Relaxed structures from a DFT study of the etch step Br2(g) → Br (on 1 Hf and 1 O) + Br (on 2 Hf) (Br2 breaking its Br-Br bond) on bare monoclinic HfO2(-111)

They can include metastable forms and reference structures, such as a clean host or a free molecule. Learned potentials proposed many of the starting structures, and made any amorphous part.

A slab (Br2Hf36O72), relaxed in r2SCAN+rVV10 with the first 36 atoms held:
110
Lattice="11.8704 0 0 -4.9449 11.0328 0 0 0 25" pbc="T T F"
O 7.925 3.174 6
O 2.319 6.852 6
O -3.286 10.529 6
O 10.59 0.415 6.448
O 4.985 4.093 6.448
O -0.62 7.771 6.448
O 4.385 0.5 6.553
O -1.22 4.177 6.553
O 5.045 7.855 6.553
O 8.164 0.628 6.949
Hf 9.442 2.306 6.904
O 2.559 4.306 6.949
Hf 3.837 5.984 6.904
O -3.046 7.983 6.949
Hf -1.768 9.662 6.904
O 1.771 1.988 7.136
O 8.036 5.665 7.136
O 2.431 9.343 7.136
Hf 3.791 2.556 7.16
Hf -1.815 6.234 7.16
Hf 4.451 9.911 7.16
Hf 6.25 0.095 7.445
Hf 0.579 0.316 7.425
Hf 0.645 3.773 7.445
Hf 6.844 3.994 7.425
Hf 6.91 7.45 7.445
Hf 1.239 7.671 7.425
O 5.826 2.099 7.943
O 0.221 5.776 7.943
O 6.486 9.454 7.943
O -0.571 2.208 8.154
O 5.695 5.886 8.154
O 0.089 9.564 8.154
O 8.513 3.061 8.492
O 2.908 6.738 8.492
O -2.697 10.416 8.492
O 3.733 2.896 9.127
O -1.868 6.566 9.132
O 4.399 10.253 9.131
O 6.636 0.176 9.496
O 1.029 3.86 9.496
O 7.3 7.534 9.497
O 0.226 0.263 9.733
O 6.491 3.943 9.731
O 0.889 7.62 9.733
Hf 5.483 2.026 10.036
Hf -0.118 5.7 10.032
Hf 6.148 9.377 10.031
O 4.216 0.428 10.202
O -1.39 4.107 10.208
O 4.874 7.787 10.183
Hf -0.284 2.24 10.275
Hf 5.978 5.916 10.274
Hf 0.374 9.594 10.273
Hf 8.538 3.53 10.502
Hf 2.936 7.222 10.498
Hf -2.671 10.895 10.499
O 9.65 1.667 10.58
O 4.04 5.354 10.583
O -1.571 9.025 10.568
Hf 8.371 0.079 10.742
Hf 2.768 3.756 10.743
Hf -2.837 7.433 10.74
O 1.759 1.839 11.046
O 8.032 5.506 11.05
O 2.427 9.2 11.048
O 7.224 1.919 11.258
O 1.617 5.599 11.279
O -3.99 9.274 11.279
O 4.49 2.884 11.631
O -1.082 6.571 11.645
O 5.178 10.229 11.646
O -0.258 2.719 12.289
O 6.017 6.435 12.273
O 0.391 10.041 12.285
O 8.844 3.544 12.641
O 3.22 7.253 12.616
O -2.385 10.922 12.617
O 8.049 0.02 12.841
O 2.429 3.685 12.841
O -3.174 7.36 12.827
Hf 7.593 2.012 13.334
Hf 7.677 5.46 13.333
Hf 2.012 5.695 13.328
Hf -3.595 9.358 13.33
Hf 1.412 1.784 13.354
Hf 2.068 9.147 13.353
O 6.45 3.81 13.496
O 0.224 0.11 13.642
Hf 4.454 3.223 13.616
Hf -1.14 6.911 13.614
Hf 5.141 10.553 13.615
O 5.662 1.471 13.716
O 0.887 7.476 13.663
O 0.096 5.161 13.828
Hf -1.166 3.501 13.872
Hf 5.078 7.142 13.87
O 6.367 8.824 13.855
Hf -0.534 10.836 13.863
O 3.865 5.297 14.229
O -1.737 8.954 14.227
O 9.525 1.575 14.275
O 3.26 1.674 14.335
O -2.331 5.374 14.319
O 3.933 9.032 14.328
O 0.339 2.616 14.781
O 6.592 6.254 14.767
O 0.998 9.993 14.773
Br 7.84 2.251 16.073
Br 5.75 3.053 16.836

A slab (Br2Hf36O72), relaxed in r2SCAN+rVV10 with the first 36 atoms held:
110
Lattice="11.8704 0 0 -4.9449 11.0328 0 0 0 25" pbc="T T F"
O 7.925 3.174 6
O 2.319 6.852 6
O -3.286 10.529 6
O 10.59 0.415 6.448
O 4.985 4.093 6.448
O -0.62 7.771 6.448
O 4.385 0.5 6.553
O -1.22 4.177 6.553
O 5.045 7.855 6.553
O 8.164 0.628 6.949
Hf 9.442 2.306 6.904
O 2.559 4.306 6.949
Hf 3.837 5.984 6.904
O -3.046 7.983 6.949
Hf -1.768 9.662 6.904
O 1.771 1.988 7.136
O 8.036 5.665 7.136
O 2.431 9.343 7.136
Hf 3.791 2.556 7.16
Hf -1.815 6.234 7.16
Hf 4.451 9.911 7.16
Hf 6.25 0.095 7.445
Hf 0.579 0.316 7.425
Hf 0.645 3.773 7.445
Hf 6.844 3.994 7.425
Hf 6.91 7.45 7.445
Hf 1.239 7.671 7.425
O 5.826 2.099 7.943
O 0.221 5.776 7.943
O 6.486 9.454 7.943
O -0.571 2.208 8.154
O 5.695 5.886 8.154
O 0.089 9.564 8.154
O 8.513 3.061 8.492
O 2.908 6.738 8.492
O -2.697 10.416 8.492
O 3.734 2.886 9.131
O -1.87 6.568 9.13
O 4.397 10.245 9.13
O 6.635 0.18 9.499
O 1.031 3.859 9.497
O 7.296 7.537 9.498
O 0.225 0.261 9.732
O 6.489 3.939 9.731
O 0.886 7.62 9.734
Hf 5.487 2.024 10.033
Hf -0.12 5.702 10.032
Hf 6.147 9.378 10.033
O 4.217 0.429 10.214
O -1.39 4.108 10.199
O 4.876 7.784 10.201
Hf -0.286 2.239 10.274
Hf 5.978 5.916 10.274
Hf 0.371 9.597 10.289
Hf 8.539 3.539 10.499
Hf 2.934 7.212 10.493
Hf -2.672 10.891 10.501
O 9.644 1.67 10.573
O 4.035 5.349 10.57
O -1.571 9.024 10.57
Hf 8.374 0.08 10.739
Hf 2.766 3.755 10.741
Hf -2.839 7.43 10.742
O 1.761 1.834 11.043
O 8.026 5.513 11.039
O 2.427 9.191 11.042
O 7.222 1.919 11.276
O 1.615 5.598 11.276
O -3.987 9.276 11.281
O 4.519 2.897 11.639
O -1.089 6.566 11.642
O 5.178 10.24 11.642
O -0.267 2.717 12.281
O 5.997 6.38 12.285
O 0.394 10.037 12.307
O 8.817 3.565 12.62
O 3.21 7.253 12.618
O -2.374 10.92 12.63
O 2.423 3.683 12.825
O -3.188 7.348 12.827
O 3.087 11.029 12.825
Hf 1.399 1.787 13.347
Hf 7.606 1.997 13.329
Hf 1.999 5.68 13.33
Hf 2.089 9.113 13.315
Hf -3.6 9.351 13.332
Hf 7.673 5.454 13.351
O 0.22 0.108 13.625
Hf 4.461 3.224 13.611
Hf -1.144 6.897 13.613
Hf 5.125 10.575 13.613
O 6.484 3.779 13.654
O 0.881 7.462 13.651
O 5.685 1.456 13.8
O 0.087 5.144 13.822
O 6.358 8.824 13.83
Hf -1.196 3.471 13.871
Hf 5.079 7.144 13.876
Hf -0.565 10.847 13.892
O 9.47 1.594 14.219
O 3.867 5.28 14.217
O -1.73 8.932 14.2
O 3.26 1.697 14.3
O -2.339 5.357 14.323
O 3.933 9.032 14.317
O 0.321 2.601 14.771
O 6.595 6.277 14.775
O 1.046 9.949 14.782
Br -0.152 10.675 16.672
Br 3.265 0.563 18.238

A slab (Br2Hf36O72), relaxed in r2SCAN+rVV10 with the first 36 atoms held:
110
Lattice="11.8704 0 0 -4.9449 11.0328 0 0 0 25" pbc="T T F"
O 7.925 3.174 6
O 2.319 6.852 6
O -3.286 10.529 6
O 10.59 0.415 6.448
O 4.985 4.093 6.448
O -0.62 7.771 6.448
O 4.385 0.5 6.553
O -1.22 4.177 6.553
O 5.045 7.855 6.553
O 8.164 0.628 6.949
Hf 9.442 2.306 6.904
O 2.559 4.306 6.949
Hf 3.837 5.984 6.904
O -3.046 7.983 6.949
Hf -1.768 9.662 6.904
O 1.771 1.988 7.136
O 8.036 5.665 7.136
O 2.431 9.343 7.136
Hf 3.791 2.556 7.16
Hf -1.815 6.234 7.16
Hf 4.451 9.911 7.16
Hf 6.25 0.095 7.445
Hf 0.579 0.316 7.425
Hf 0.645 3.773 7.445
Hf 6.844 3.994 7.425
Hf 6.91 7.45 7.445
Hf 1.239 7.671 7.425
O 5.826 2.099 7.943
O 0.221 5.776 7.943
O 6.486 9.454 7.943
O -0.571 2.208 8.154
O 5.695 5.886 8.154
O 0.089 9.564 8.154
O 8.513 3.061 8.492
O 2.908 6.738 8.492
O -2.697 10.416 8.492
O 3.727 2.879 9.133
O -1.871 6.558 9.133
O 4.395 10.242 9.129
O 6.629 0.172 9.503
O 1.034 3.859 9.497
O 7.295 7.532 9.498
O 0.228 0.259 9.733
O 6.491 3.945 9.724
O 0.888 7.616 9.733
Hf 5.475 2.035 10.049
Hf -0.116 5.697 10.034
Hf 6.147 9.377 10.033
O -1.385 4.107 10.204
O 4.877 7.786 10.206
O 4.223 0.426 10.253
Hf -0.279 2.239 10.273
Hf 5.977 5.914 10.275
Hf 0.369 9.589 10.285
Hf 8.543 3.539 10.491
Hf 2.934 7.207 10.486
O -1.58 9.018 10.544
Hf -2.675 10.883 10.499
O 9.655 1.665 10.567
O 4.027 5.363 10.554
Hf 8.376 0.082 10.732
Hf -2.839 7.425 10.743
Hf 2.775 3.755 10.759
O 8.024 5.509 11.046
O 2.43 9.188 11.047
O 1.763 1.831 11.054
O 7.248 1.927 11.243
O 1.616 5.593 11.289
O -3.994 9.266 11.282
O 4.519 2.959 11.63
O -1.08 6.574 11.648
O 5.173 10.238 11.644
O -0.268 2.715 12.281
O 5.99 6.366 12.292
O 0.367 9.92 12.321
O 8.817 3.554 12.615
O 3.198 7.261 12.619
O -2.379 10.888 12.616
O -3.185 7.342 12.832
O 3.066 11.012 12.824
O 2.428 3.673 12.856
Hf 1.39 1.778 13.346
Hf 7.588 1.997 13.301
Hf 1.994 5.677 13.343
Hf 2.108 9.08 13.293
Hf -3.614 9.336 13.338
Hf 7.665 5.436 13.351
O 5.623 1.405 13.468
O 0.214 0.1 13.62
Hf -1.146 6.89 13.622
Hf 5.116 10.574 13.613
Hf 4.453 3.196 13.664
O 6.489 3.749 13.662
O 0.885 7.456 13.701
O 0.078 5.137 13.819
O 6.348 8.818 13.842
Hf -0.586 10.828 13.844
Hf -1.204 3.461 13.869
Hf 5.075 7.128 13.886
O 9.466 1.577 14.201
O 3.857 5.305 14.224
O -1.753 8.94 14.241
O 3.248 1.64 14.291
O -2.344 5.35 14.319
O 3.922 9.03 14.326
O 0.313 2.592 14.772
O 6.595 6.266 14.777
O 1.007 9.9 14.83
Br 5.745 0.573 16.203
Br 5.137 2.948 16.698
